Relaxed structures from a DFT study of these cases:
- a 2-atom Mo cluster on monolayer MoTe2
- a single Mo adatom on monolayer MoTe2
- a 3-atom Mo cluster on monolayer MoTe2
- a 4-atom Mo cluster on monolayer MoTe2
- a 5-atom Mo cluster on monolayer MoTe2
- a 6-atom Mo cluster on monolayer MoTe2

They can include metastable forms and reference structures, such as a clean host or a free molecule. Learned potentials proposed many of the starting structures, and made any amorphous part.

A slab (Mo17Te32, net moment 2 μB), relaxed in r2SCAN+rVV10:
49
Lattice="14.1584 0 0 7.0792 12.2615 0 0 0 22.1" pbc="T T F"
Te 10.463 10.308 1.826
Te 14.17 3.916 1.857
Te 17.853 10.296 1.858
Te 1.765 1.02 2.006
Te 5.288 1.02 1.991
Te 8.872 1.024 1.994
Te 12.394 1.02 1.997
Te 3.533 4.076 1.989
Te 7.079 4.087 2.035
Te 10.628 4.067 1.993
Te 12.364 7.086 2.035
Te 15.95 7.143 2.044
Te 5.316 7.164 1.99
Te 8.838 7.172 1.992
Te 7.077 10.222 2.004
Te 14.207 10.271 2.035
Mo 14.151 0.002 3.794
Mo 7.077 0.088 3.795
Mo 5.268 3.043 3.794
Mo 8.888 3.043 3.794
Mo 12.433 3.05 3.794
Mo 15.899 3.061 3.794
Mo 14.128 5.684 3.794
Mo 3.605 6.093 3.795
Mo 10.542 6.088 3.794
Mo 7.077 6.176 3.794
Mo 14.094 8.209 3.794
Mo 8.86 9.238 3.794
Mo 19.459 9.224 3.794
Mo 11.939 9.448 3.794
Mo 16.301 9.444 3.794
Mo 10.591 12.23 3.794
Mo 17.734 12.233 3.794
Te 15.949 7.144 5.544
Te 1.765 1.02 5.582
Te 5.288 1.021 5.598
Te 8.872 1.024 5.595
Te 12.394 1.02 5.591
Te 3.533 4.076 5.599
Te 7.079 4.087 5.553
Te 10.629 4.067 5.595
Te 12.364 7.086 5.554
Te 5.316 7.164 5.599
Te 8.838 7.172 5.597
Te 7.077 10.222 5.584
Te 14.208 10.27 5.553
Te 14.17 3.917 5.731
Te 17.853 10.296 5.73
Te 10.463 10.308 5.762

A slab (Mo17Te32, net moment 1.4 μB), relaxed in PBEsol:
49
Lattice="13.9651 0 0 6.9826 12.0942 0 0 0 21.7983" pbc="T T F"
Te 13.975 3.863 1.784
Te 10.324 10.166 1.758
Te 17.608 10.156 1.786
Te 1.746 1.007 1.949
Te 5.213 1.013 1.924
Te 8.752 1.011 1.93
Te 12.224 1.006 1.94
Te 3.484 4.017 1.926
Te 10.483 4.008 1.93
Te 5.245 7.068 1.926
Te 8.71 7.073 1.925
Te 6.984 10.08 1.946
Te 6.982 4.031 1.973
Te 12.181 7.004 1.991
Te 15.741 7.042 1.994
Te 13.994 10.134 1.991
Mo 13.962 0.001 3.741
Mo 6.976 0.1 3.741
Mo 5.195 3.002 3.742
Mo 8.766 3.001 3.742
Mo 12.265 3.016 3.742
Mo 15.678 3.026 3.743
Mo 13.938 5.586 3.745
Mo 3.567 6.002 3.743
Mo 10.383 6.001 3.741
Mo 6.98 6.093 3.742
Mo 13.916 8.086 3.747
Mo 8.751 9.106 3.741
Mo 19.186 9.1 3.743
Mo 11.781 9.318 3.739
Mo 16.097 9.32 3.745
Mo 10.457 12.056 3.741
Mo 17.486 12.061 3.742
Te 1.747 1.005 5.534
Te 12.225 1.006 5.544
Te 6.982 4.031 5.511
Te 12.18 6.998 5.497
Te 15.744 7.04 5.497
Te 6.986 10.08 5.536
Te 13.999 10.138 5.497
Te 5.214 1.011 5.559
Te 8.751 1.01 5.554
Te 3.484 4.017 5.56
Te 10.483 4.01 5.553
Te 5.246 7.068 5.559
Te 8.712 7.074 5.558
Te 13.976 3.86 5.703
Te 10.327 10.164 5.722
Te 17.611 10.157 5.7

A slab (Mo17Te32, net moment 1.5 μB), relaxed in rev-vdW-DF2:
49
Lattice="14.1524 0 0 7.0762 12.2564 0 0 0 22.0907" pbc="T T F"
Te 14.162 3.92 1.83
Te 10.469 10.299 1.802
Te 17.84 10.289 1.832
Te 1.769 1.02 1.994
Te 5.285 1.024 1.971
Te 8.868 1.024 1.975
Te 12.388 1.019 1.985
Te 3.531 4.074 1.971
Te 7.075 4.085 2.019
Te 10.623 4.064 1.975
Te 12.352 7.095 2.026
Te 15.945 7.139 2.029
Te 5.314 7.162 1.972
Te 8.831 7.168 1.971
Te 7.077 10.215 1.993
Te 14.188 10.265 2.027
Mo 14.149 0.001 3.792
Mo 7.071 0.093 3.791
Mo 5.265 3.042 3.792
Mo 8.884 3.042 3.793
Mo 12.429 3.057 3.793
Mo 15.888 3.067 3.793
Mo 14.123 5.671 3.794
Mo 3.607 6.088 3.792
Mo 10.531 6.085 3.791
Mo 7.073 6.175 3.792
Mo 14.098 8.198 3.796
Mo 8.869 9.229 3.792
Mo 19.442 9.221 3.793
Mo 11.941 9.441 3.792
Mo 16.303 9.443 3.794
Mo 10.597 12.217 3.792
Mo 17.72 12.222 3.793
Te 1.769 1.019 5.59
Te 5.286 1.023 5.613
Te 8.867 1.023 5.609
Te 12.388 1.019 5.6
Te 3.531 4.074 5.614
Te 7.075 4.085 5.566
Te 10.623 4.066 5.609
Te 12.351 7.091 5.561
Te 15.948 7.138 5.559
Te 5.314 7.162 5.614
Te 8.832 7.167 5.613
Te 7.078 10.215 5.592
Te 14.191 10.268 5.561
Te 14.163 3.918 5.756
Te 10.469 10.298 5.781
Te 17.842 10.29 5.754

A slab (Mo18Te32), relaxed in r2SCAN+rVV10:
50
Lattice="14.1584 0 0 7.0792 12.2615 0 0 0 22.1" pbc="T T F"
Te 1.77 1.028 2.015
Te 5.316 1.022 1.993
Te 8.849 1.023 1.994
Te 12.384 1.022 1.99
Te 3.535 4.086 2.011
Te 7.073 4.083 2.003
Te 10.624 4.083 2.003
Te 14.163 4.087 2.013
Te 8.849 7.149 2.007
Te 5.308 7.15 1.997
Te 12.389 7.151 1.994
Te 15.929 7.157 1.996
Te 7.077 10.217 1.994
Te 10.622 10.216 1.994
Te 14.158 10.216 1.992
Te 17.699 10.218 1.993
Mo 10.618 -0.001 3.788
Mo 5.312 3.052 3.798
Mo 8.848 3.064 3.793
Mo 12.384 3.05 3.797
Mo 15.929 3.072 3.815
Mo 7.072 6.127 3.797
Mo 10.627 6.128 3.797
Mo 17.695 6.146 3.795
Mo 14.159 6.15 3.793
Mo 5.309 9.194 3.79
Mo 8.85 9.201 3.793
Mo 12.389 9.192 3.788
Mo 15.927 9.202 3.787
Mo 10.642 12.253 3.787
Mo 14.161 12.258 3.787
Mo 21.213 12.255 3.787
Te 1.77 1.006 5.556
Te 5.324 1.009 5.599
Te 8.849 1.016 5.584
Te 12.375 1.011 5.601
Te 3.551 4.113 5.604
Te 7.083 4.083 5.591
Te 10.614 4.084 5.591
Te 14.146 4.115 5.599
Te 5.311 7.16 5.592
Te 8.849 7.151 5.585
Te 12.385 7.161 5.595
Te 15.927 7.169 5.596
Te 7.075 10.213 5.587
Te 10.624 10.21 5.589
Te 14.159 10.218 5.585
Te 17.696 10.22 5.583
Mo 15.923 3.804 7.97
Mo 1.77 1.81 8.342

A slab (Mo18Te32), relaxed in r2SCAN+rVV10:
50
Lattice="14.1584 0 0 7.0792 12.2615 0 0 0 22.1" pbc="T T F"
Te 1.769 1.024 1.989
Te 5.311 1.023 2.01
Te 8.847 1.023 2.011
Te 12.388 1.024 1.991
Te 3.544 4.085 2.005
Te 7.08 4.085 2.011
Te 10.615 4.085 2.003
Te 14.159 4.087 2.004
Te 5.307 7.153 1.989
Te 8.851 7.151 1.991
Te 12.388 7.153 2.004
Te 15.929 7.153 2.004
Te 7.08 10.218 1.991
Te 10.62 10.216 1.988
Te 14.159 10.223 2.005
Te 17.697 10.216 1.989
Mo 0.001 0.004 3.784
Mo 1.773 3.059 3.795
Mo 5.307 3.066 3.808
Mo 8.853 3.068 3.809
Mo 12.385 3.062 3.795
Mo 3.545 6.132 3.795
Mo 10.614 6.129 3.795
Mo 14.159 6.131 3.796
Mo 7.075 6.15 3.783
Mo 8.853 9.195 3.784
Mo 12.385 9.202 3.795
Mo 15.932 9.2 3.795
Mo 19.464 9.194 3.783
Mo 17.713 12.249 3.783
Mo 10.601 12.251 3.783
Mo 14.158 12.259 3.809
Te 1.762 1.016 5.588
Te 5.296 1.014 5.597
Te 8.862 1.014 5.598
Te 12.396 1.016 5.585
Te 3.532 4.092 5.597
Te 7.079 4.103 5.597
Te 10.627 4.092 5.599
Te 14.159 4.085 5.587
Te 5.308 7.165 5.59
Te 8.848 7.162 5.585
Te 12.387 7.154 5.587
Te 15.931 7.154 5.588
Te 7.079 10.218 5.574
Te 10.61 10.214 5.588
Te 14.159 10.209 5.597
Te 17.707 10.21 5.59
Mo 7.081 2.049 7.801
Mo 7.071 2.063 9.806

A slab (Mo18Te32), relaxed in r2SCAN+rVV10:
50
Lattice="14.1584 0 0 7.0792 12.2615 0 0 0 22.1" pbc="T T F"
Te 1.773 1.016 1.984
Te 5.31 1.024 2.005
Te 8.847 1.016 1.984
Te 12.39 1.021 1.99
Te 3.543 4.09 2.009
Te 7.076 4.09 2.01
Te 10.62 4.091 1.989
Te 14.156 4.091 1.985
Te 8.845 7.148 2.008
Te 15.934 7.148 2.011
Te 5.31 7.152 2.016
Te 12.389 7.152 2.01
Te 7.088 10.219 1.984
Te 10.619 10.216 2.01
Te 14.16 10.216 2.01
Te 17.689 10.221 1.983
Mo 3.534 0.007 3.798
Mo 7.086 0.006 3.797
Mo 8.865 3.047 3.773
Mo 5.308 3.059 3.804
Mo 12.39 3.07 3.781
Mo 15.909 3.051 3.772
Mo 3.539 6.13 3.817
Mo 7.082 6.132 3.817
Mo 10.615 6.125 3.799
Mo 14.162 6.122 3.799
Mo 8.842 9.192 3.799
Mo 12.39 9.195 3.803
Mo 15.936 9.196 3.799
Mo 19.464 9.233 3.772
Mo 7.087 12.259 3.781
Mo 17.691 12.259 3.78
Te 1.759 1.022 5.587
Te 5.31 1.015 5.604
Te 8.86 1.018 5.59
Te 12.389 1.022 5.568
Te 3.531 4.079 5.593
Te 7.086 4.08 5.595
Te 10.623 4.075 5.583
Te 14.154 4.075 5.586
Te 12.389 7.146 5.592
Te 5.31 7.189 5.567
Te 8.86 7.156 5.609
Te 15.919 7.157 5.608
Te 7.077 10.231 5.586
Te 10.615 10.219 5.589
Te 14.163 10.22 5.591
Te 17.697 10.234 5.592
Mo 5.306 4.361 7.943
Mo 5.294 6.351 8.333

A slab (Mo18Te32), relaxed in r2SCAN+rVV10:
50
Lattice="14.1584 0 0 7.0792 12.2615 0 0 0 22.1" pbc="T T F"
Te 1.775 1.023 1.991
Te 5.309 1.024 1.992
Te 8.844 1.022 1.99
Te 12.388 1.029 2.017
Te 3.534 4.083 2.002
Te 7.085 4.082 2.003
Te 10.624 4.085 2.015
Te 14.153 4.085 2.013
Te 5.309 7.149 2.005
Te 8.85 7.151 1.996
Te 12.389 7.157 1.994
Te 15.928 7.151 1.996
Te 7.082 10.217 1.994
Te 10.618 10.216 1.993
Te 14.159 10.217 1.992
Te 17.696 10.218 1.994
Mo 8.844 3.049 3.797
Mo 1.774 3.051 3.797
Mo 5.309 3.064 3.792
Mo 12.39 3.072 3.82
Mo 7.086 6.128 3.796
Mo 10.622 6.149 3.794
Mo 14.155 6.147 3.793
Mo 17.691 6.127 3.797
Mo 8.848 9.193 3.79
Mo 12.389 9.2 3.787
Mo 15.928 9.194 3.789
Mo 19.468 9.201 3.792
Mo 7.104 12.255 3.787
Mo 10.622 12.26 3.786
Mo 14.156 12.26 3.786
Mo 17.673 12.255 3.788
Te 1.786 1.01 5.601
Te 5.31 1.017 5.583
Te 8.832 1.009 5.602
Te 12.388 1.004 5.559
Te 3.545 4.084 5.592
Te 7.074 4.083 5.591
Te 10.603 4.115 5.602
Te 14.173 4.115 5.605
Te 5.309 7.152 5.585
Te 8.846 7.159 5.592
Te 12.389 7.168 5.597
Te 15.931 7.16 5.591
Te 7.082 10.213 5.587
Te 10.622 10.22 5.582
Te 14.157 10.22 5.582
Te 17.694 10.213 5.587
Mo 12.386 3.811 7.955
Mo 12.388 1.82 8.34

A slab (Mo18Te32), relaxed in r2SCAN+rVV10:
50
Lattice="14.1584 0 0 7.0792 12.2615 0 0 0 22.1" pbc="T T F"
Te 1.775 1.019 2.013
Te 5.304 1.019 2.012
Te 8.845 1.02 1.997
Te 12.392 1.02 1.998
Te 3.54 4.092 1.992
Te 7.076 4.085 1.997
Te 10.62 4.088 2.004
Te 14.162 4.087 1.997
Te 5.309 7.153 1.995
Te 8.849 7.156 1.998
Te 12.39 7.155 1.997
Te 15.927 7.152 1.994
Te 7.076 10.216 1.99
Te 10.619 10.224 2.014
Te 14.163 10.216 1.992
Te 17.698 10.218 1.995
Mo 3.539 0 3.81
Mo 10.618 0.001 3.789
Mo 1.78 3.085 3.793
Mo 5.297 3.084 3.793
Mo 8.844 3.062 3.794
Mo 12.395 3.063 3.795
Mo 7.079 6.13 3.789
Mo 10.62 6.137 3.794
Mo 14.158 6.13 3.79
Mo 17.697 6.132 3.789
Mo 5.31 9.197 3.789
Mo 8.826 9.198 3.793
Mo 12.411 9.195 3.793
Mo 15.929 9.194 3.789
Mo 7.069 12.241 3.793
Mo 14.168 12.242 3.793
Te 1.744 1.037 5.595
Te 5.335 1.037 5.596
Te 8.855 1.019 5.587
Te 12.382 1.019 5.586
Te 3.539 4.104 5.6
Te 7.08 4.094 5.587
Te 10.619 4.087 5.585
Te 14.157 4.095 5.589
Te 8.843 7.149 5.586
Te 12.394 7.147 5.589
Te 5.308 7.154 5.582
Te 15.929 7.153 5.585
Te 7.066 10.21 5.602
Te 10.62 10.188 5.595
Te 14.172 10.21 5.6
Te 17.698 10.216 5.582
Mo 3.54 0 7.679
Mo 10.62 12.257 9.704

A slab (Mo18Te32), relaxed in r2SCAN+rVV10:
50
Lattice="14.1584 0 0 7.0792 12.2615 0 0 0 22.1" pbc="T T F"
Te 1.768 1.02 2.009
Te 5.313 1.016 2.009
Te 8.848 1.022 2.015
Te 12.383 1.017 2.01
Te 3.539 4.085 2.012
Te 7.07 4.089 1.983
Te 10.63 4.089 1.982
Te 14.157 4.084 2.011
Te 5.306 7.146 1.982
Te 12.392 7.146 1.985
Te 8.849 7.152 1.992
Te 15.927 7.153 2.002
Te 7.082 10.223 1.986
Te 10.617 10.223 1.985
Te 14.161 10.221 2.011
Te 17.697 10.221 2.012
Mo 7.077 0.001 3.817
Mo 10.618 0.001 3.818
Mo 1.768 3.062 3.804
Mo 5.319 3.061 3.799
Mo 8.852 3.105 3.771
Mo 12.38 3.063 3.801
Mo 3.544 6.141 3.797
Mo 7.07 6.128 3.78
Mo 10.627 6.125 3.782
Mo 14.155 6.136 3.798
Mo 5.332 9.179 3.771
Mo 8.85 9.204 3.78
Mo 12.368 9.181 3.772
Mo 15.928 9.187 3.804
Mo 7.075 12.254 3.8
Mo 10.622 12.254 3.799
Te 1.77 1.014 5.593
Te 5.299 1.024 5.608
Te 12.397 1.023 5.609
Te 8.848 1.061 5.566
Te 3.544 4.091 5.587
Te 7.082 4.101 5.586
Te 10.617 4.101 5.591
Te 14.154 4.089 5.591
Te 15.928 7.146 5.603
Te 5.32 7.152 5.588
Te 8.848 7.153 5.566
Te 12.378 7.151 5.587
Te 7.087 10.206 5.587
Te 10.612 10.207 5.587
Te 14.151 10.21 5.595
Te 17.707 10.208 5.594
Mo 15.925 10.499 7.938
Mo 8.857 0.225 8.337

A slab (Mo18Te32, net moment 2 μB), relaxed in r2SCAN+rVV10:
50
Lattice="14.1584 0 0 7.0792 12.2615 0 0 0 22.1" pbc="T T F"
Te 1.735 0.908 1.872
Te 12.37 0.913 1.865
Te 14.131 3.9 1.925
Te 5.389 7.24 1.871
Te 8.715 7.249 1.869
Te 12.187 7.269 1.919
Te 16.075 7.269 1.924
Te 10.469 10.287 1.868
Te 17.782 10.288 1.864
Te 5.247 1.021 2.024
Te 8.858 1.016 2.041
Te 7.048 4.144 2.028
Te 3.432 4.149 2.095
Te 10.671 4.16 2.1
Te 14.121 10.137 2.101
Te 7.044 10.238 2.071
Mo 7.035 0.004 3.794
Mo 14.128 0.089 3.794
Mo 1.684 2.72 3.794
Mo 12.413 2.72 3.794
Mo 5.27 3.086 3.794
Mo 8.825 3.101 3.794
Mo 12.716 5.334 3.794
Mo 15.552 5.326 3.794
Mo 7.054 6.288 3.794
Mo 3.794 6.379 3.794
Mo 10.303 6.389 3.794
Mo 14.127 7.778 3.794
Mo 8.873 9.184 3.794
Mo 19.373 9.177 3.794
Mo 12.007 9.341 3.794
Mo 16.24 9.346 3.794
Mo 10.476 12.206 3.794
Mo 17.809 12.196 3.794
Te 8.858 1.016 5.547
Te 3.432 4.149 5.493
Te 10.671 4.16 5.488
Te 14.121 10.136 5.488
Te 7.044 10.238 5.518
Te 5.247 1.021 5.564
Te 7.048 4.143 5.561
Te 1.735 0.908 5.717
Te 12.37 0.913 5.723
Te 14.131 3.9 5.663
Te 5.389 7.24 5.718
Te 8.715 7.25 5.719
Te 12.187 7.269 5.67
Te 16.075 7.269 5.664
Te 10.469 10.287 5.72
Te 17.782 10.288 5.724

A slab (Mo18Te32), relaxed in PBEsol:
50
Lattice="13.9651 0 0 6.9826 12.0942 0 0 0 21.7983" pbc="T T F"
Te 1.747 1.007 1.93
Te 5.237 1 1.935
Te 8.727 1.007 1.93
Te 12.22 1.007 1.936
Te 3.493 4.032 1.94
Te 6.981 4.032 1.941
Te 10.476 4.033 1.928
Te 13.963 4.033 1.928
Te 8.729 7.051 1.941
Te 15.71 7.051 1.941
Te 6.994 10.082 1.924
Te 17.445 10.082 1.924
Te 5.237 7.059 1.955
Te 12.22 7.053 1.951
Te 10.471 10.074 1.952
Te 13.967 10.074 1.952
Mo 3.488 0.006 3.746
Mo 6.985 0.006 3.746
Mo 5.237 3.01 3.74
Mo 8.744 3.018 3.725
Mo 12.22 3.03 3.735
Mo 15.695 3.018 3.725
Mo 10.468 6.036 3.747
Mo 13.971 6.036 3.747
Mo 8.717 9.064 3.75
Mo 15.722 9.064 3.75
Mo 19.202 9.117 3.725
Mo 6.99 12.089 3.734
Mo 17.449 12.089 3.734
Mo 6.992 6.042 3.756
Mo 17.448 6.042 3.756
Mo 12.22 9.068 3.752
Te 1.737 1.011 5.544
Te 8.737 1.011 5.544
Te 12.22 1.008 5.53
Te 10.479 4.021 5.549
Te 13.96 4.021 5.549
Te 12.22 7.045 5.547
Te 5.237 7.09 5.492
Te 10.468 10.079 5.547
Te 13.971 10.079 5.547
Te 5.237 1.003 5.557
Te 3.505 4.029 5.552
Te 6.969 4.029 5.551
Te 8.736 7.054 5.569
Te 15.703 7.054 5.569
Te 6.984 10.093 5.553
Te 17.456 10.093 5.553
Mo 5.24 4.463 7.845
Mo 5.24 6.388 8.161

A slab (Mo18Te32), relaxed in rev-vdW-DF2:
50
Lattice="14.1524 0 0 7.0762 12.2564 0 0 0 22.0907" pbc="T T F"
Te 1.771 1.02 1.973
Te 5.307 1.015 1.98
Te 8.844 1.02 1.973
Te 12.383 1.022 1.98
Te 3.54 4.086 1.986
Te 7.075 4.085 1.986
Te 10.617 4.088 1.973
Te 14.15 4.088 1.973
Te 8.845 7.145 1.987
Te 12.383 7.147 1.994
Te 15.922 7.145 1.987
Te 5.307 7.153 1.998
Te 7.087 10.219 1.967
Te 10.612 10.209 1.994
Te 14.154 10.209 1.994
Te 17.68 10.219 1.966
Mo 3.534 0.005 3.795
Mo 7.08 0.005 3.795
Mo 5.307 3.051 3.793
Mo 8.862 3.057 3.775
Mo 12.383 3.071 3.786
Mo 15.905 3.058 3.775
Mo 7.084 6.124 3.808
Mo 10.609 6.118 3.797
Mo 14.157 6.118 3.797
Mo 17.683 6.123 3.808
Mo 8.834 9.186 3.799
Mo 12.383 9.19 3.802
Mo 15.932 9.187 3.799
Mo 19.459 9.24 3.772
Mo 7.084 12.253 3.784
Mo 17.683 12.252 3.784
Te 1.762 1.024 5.601
Te 5.307 1.013 5.612
Te 8.853 1.024 5.601
Te 12.383 1.021 5.586
Te 3.551 4.082 5.61
Te 7.064 4.082 5.609
Te 10.618 4.076 5.606
Te 14.149 4.076 5.606
Te 8.853 7.149 5.625
Te 12.383 7.141 5.605
Te 15.913 7.149 5.624
Te 5.307 7.188 5.551
Te 7.077 10.228 5.608
Te 10.609 10.214 5.604
Te 14.158 10.214 5.604
Te 17.69 10.228 5.608
Mo 5.311 4.537 7.974
Mo 5.311 6.47 8.278

A slab (Mo18Te32), relaxed in PBEsol:
50
Lattice="13.9651 0 0 6.9826 12.0942 0 0 0 21.7983" pbc="T T F"
Te 1.75 1.006 1.948
Te 5.233 1.005 1.948
Te 8.725 1.005 1.938
Te 12.223 1.005 1.938
Te 3.491 4.035 1.931
Te 6.979 4.03 1.938
Te 10.474 4.032 1.942
Te 13.969 4.029 1.938
Te 5.236 7.055 1.933
Te 8.728 7.059 1.938
Te 12.22 7.059 1.938
Te 15.711 7.055 1.933
Te 6.979 10.077 1.931
Te 10.474 10.083 1.948
Te 13.968 10.077 1.931
Te 17.457 10.078 1.933
Mo 1.759 3.038 3.742
Mo 5.224 3.038 3.742
Mo 8.724 3.021 3.742
Mo 12.224 3.021 3.742
Mo 3.491 6.049 3.737
Mo 6.981 6.048 3.737
Mo 13.966 6.048 3.737
Mo 10.474 6.052 3.742
Mo 5.236 9.07 3.737
Mo 8.71 9.075 3.742
Mo 12.238 9.075 3.742
Mo 15.712 9.07 3.737
Mo 6.977 12.076 3.742
Mo 13.971 12.076 3.742
Mo 17.456 12.092 3.738
Mo 3.491 0 3.752
Te 8.734 1.004 5.544
Te 12.214 1.004 5.544
Te 6.982 4.038 5.544
Te 10.474 4.031 5.543
Te 13.965 4.038 5.544
Te 5.235 7.056 5.542
Te 8.722 7.052 5.544
Te 12.225 7.052 5.544
Te 15.713 7.056 5.542
Te 17.456 10.076 5.542
Te 1.727 1.018 5.554
Te 5.255 1.018 5.555
Te 3.491 4.047 5.559
Te 6.97 10.071 5.559
Te 10.474 10.057 5.554
Te 13.978 10.071 5.559
Mo 3.491 0 7.641
Mo 10.475 12.091 9.582

A slab (Mo18Te32), relaxed in rev-vdW-DF2:
50
Lattice="14.1524 0 0 7.0762 12.2564 0 0 0 22.0907" pbc="T T F"
Te 1.772 1.02 1.989
Te 5.304 1.02 1.989
Te 8.844 1.019 1.982
Te 12.384 1.019 1.982
Te 3.538 4.091 1.975
Te 7.074 4.085 1.982
Te 10.614 4.086 1.988
Te 14.155 4.085 1.982
Te 5.308 7.149 1.979
Te 15.922 7.149 1.979
Te 8.845 7.152 1.982
Te 12.384 7.152 1.982
Te 7.072 10.211 1.974
Te 10.615 10.216 1.99
Te 14.157 10.211 1.974
Te 17.691 10.215 1.979
Mo 3.538 0 3.796
Mo 10.614 -0.001 3.791
Mo 1.781 3.079 3.791
Mo 5.295 3.079 3.79
Mo 8.84 3.061 3.793
Mo 12.389 3.061 3.794
Mo 3.538 6.129 3.789
Mo 7.076 6.128 3.791
Mo 10.614 6.135 3.795
Mo 14.153 6.128 3.79
Mo 5.306 9.192 3.789
Mo 8.826 9.195 3.79
Mo 12.402 9.195 3.791
Mo 15.922 9.192 3.789
Mo 7.069 12.239 3.79
Mo 14.159 12.239 3.79
Te 1.754 1.03 5.606
Te 5.322 1.03 5.606
Te 8.848 1.018 5.602
Te 12.381 1.018 5.602
Te 3.538 4.099 5.614
Te 7.075 4.09 5.602
Te 10.614 4.085 5.601
Te 14.153 4.091 5.602
Te 8.84 7.149 5.602
Te 12.389 7.148 5.603
Te 5.305 7.151 5.6
Te 15.923 7.151 5.6
Te 7.065 10.207 5.614
Te 10.614 10.196 5.606
Te 14.164 10.207 5.614
Te 17.691 10.21 5.599
Mo 3.538 0.001 7.762
Mo 3.538 0.006 9.708

A slab (Mo19Te32, net moment 2 μB), relaxed in r2SCAN+rVV10:
51
Lattice="14.1584 0 0 7.0792 12.2615 0 0 0 22.1" pbc="T T F"
Te 1.768 1.022 1.99
Te 5.311 1.027 1.989
Te 8.851 1.028 1.988
Te 12.39 1.021 1.989
Te 3.538 4.08 1.977
Te 10.624 4.082 1.979
Te 14.159 4.085 1.988
Te 12.382 7.149 1.987
Te 15.93 7.153 1.983
Te 7.086 10.225 1.98
Te 10.615 10.214 1.989
Te 14.159 10.218 2
Te 17.699 10.217 1.982
Te 7.082 4.106 2.052
Te 5.34 7.138 2.054
Te 8.832 7.142 2.052
Mo 7.08 0.01 3.788
Mo 1.775 3.069 3.783
Mo 5.266 3.057 3.799
Mo 8.894 3.058 3.792
Mo 12.384 3.066 3.785
Mo 10.644 6.092 3.789
Mo 14.157 6.134 3.776
Mo 17.668 6.094 3.786
Mo 8.836 9.239 3.8
Mo 12.38 9.193 3.787
Mo 15.937 9.193 3.788
Mo 19.482 9.244 3.787
Mo 7.077 12.258 3.785
Mo 10.622 12.259 3.779
Mo 17.695 12.259 3.778
Mo 7.09 6.123 3.869
Te 1.768 1.024 5.572
Te 5.297 1.002 5.583
Te 8.863 1.007 5.584
Te 12.388 1.022 5.574
Te 7.067 3.978 5.614
Te 3.52 4.083 5.606
Te 10.636 4.077 5.608
Te 14.159 4.086 5.571
Te 12.404 7.147 5.58
Te 15.911 7.148 5.579
Te 5.203 7.214 5.62
Te 8.942 7.219 5.623
Te 7.073 10.237 5.606
Te 10.63 10.239 5.585
Te 14.159 10.217 5.575
Te 17.692 10.235 5.583
Mo 7.036 6.156 7.227
Mo 5.341 7.191 8.598
Mo 6.886 6.309 9.614

A slab (Mo19Te32, net moment 2 μB), relaxed in r2SCAN+rVV10:
51
Lattice="14.1584 0 0 7.0792 12.2615 0 0 0 22.1" pbc="T T F"
Te 1.76 1.028 1.987
Te 5.3 1.032 1.963
Te 12.377 1.019 2.004
Te 3.55 4.084 1.995
Te 14.157 4.086 1.976
Te 5.319 7.142 1.996
Te 15.931 7.145 2.007
Te 8.829 7.165 1.969
Te 12.397 7.152 1.957
Te 7.073 10.218 1.973
Te 10.613 10.222 1.975
Te 14.167 10.213 1.965
Te 17.703 10.216 1.989
Te 8.854 1.038 2.051
Te 7.12 4.067 2.082
Te 10.588 4.081 2.085
Mo 3.547 0.009 3.768
Mo 5.287 3.032 3.803
Mo 12.434 3.064 3.802
Mo 15.921 3.078 3.782
Mo 3.554 6.122 3.795
Mo 14.141 6.118 3.785
Mo 7.096 6.171 3.81
Mo 10.608 6.229 3.768
Mo 5.316 9.19 3.782
Mo 8.835 9.195 3.771
Mo 12.399 9.19 3.754
Mo 15.931 9.206 3.786
Mo 7.079 12.239 3.774
Mo 14.105 12.242 3.764
Mo 17.709 12.23 3.808
Mo 8.85 3.026 3.904
Te 10.621 10.22 5.546
Te 8.811 0.852 5.64
Te 1.773 1.014 5.561
Te 5.292 1 5.597
Te 12.393 1.023 5.59
Te 3.521 4.08 5.589
Te 6.994 4.133 5.634
Te 14.184 4.091 5.604
Te 10.754 4.24 5.631
Te 15.923 7.149 5.57
Te 5.303 7.169 5.595
Te 8.85 7.192 5.606
Te 12.399 7.194 5.578
Te 7.086 10.213 5.582
Te 14.137 10.198 5.567
Te 17.715 10.182 5.595
Mo 8.946 2.976 7.164
Mo 10.756 1.359 7.888
Mo 11.038 3.378 8.281

A slab (Mo19Te32, net moment 2 μB), relaxed in r2SCAN+rVV10:
51
Lattice="14.1584 0 0 7.0792 12.2615 0 0 0 22.1" pbc="T T F"
Te 8.854 1.029 1.957
Te 12.391 1.029 1.968
Te 3.531 4.081 2.004
Te 7.078 4.087 1.975
Te 10.613 4.092 2.008
Te 14.156 4.091 1.984
Te 5.311 7.144 1.984
Te 15.924 7.149 1.971
Te 8.85 7.163 1.995
Te 12.383 7.166 1.998
Te 7.085 10.206 1.968
Te 14.158 10.197 1.968
Te 17.699 10.212 1.978
Te 1.785 1.016 2.054
Te 5.287 0.996 2.084
Te 10.62 10.26 2.08
Mo 10.618 0.014 3.756
Mo 5.332 3.105 3.798
Mo 8.828 3.055 3.786
Mo 12.399 3.062 3.786
Mo 15.902 3.093 3.806
Mo 7.085 6.119 3.782
Mo 10.616 6.147 3.795
Mo 14.158 6.134 3.78
Mo 17.682 6.147 3.772
Mo 5.321 9.197 3.77
Mo 8.812 9.191 3.804
Mo 12.43 9.194 3.811
Mo 15.92 9.187 3.772
Mo 14.24 12.207 3.768
Mo 21.195 12.227 3.77
Mo 3.505 0.015 3.902
Te 17.701 10.219 5.547
Te 8.89 1.012 5.582
Te 12.36 1.014 5.571
Te 1.61 1.079 5.64
Te 5.504 1.06 5.625
Te 3.543 4.093 5.583
Te 7.093 4.107 5.604
Te 10.612 4.084 5.569
Te 14.134 4.118 5.596
Te 8.833 7.139 5.591
Te 12.401 7.138 5.591
Te 5.304 7.16 5.564
Te 15.928 7.16 5.578
Te 10.616 10.116 5.639
Te 7.053 10.212 5.599
Te 14.195 10.204 5.604
Mo 3.508 0.123 7.163
Mo 3.03 2.508 7.881
Mo 4.915 1.728 8.268
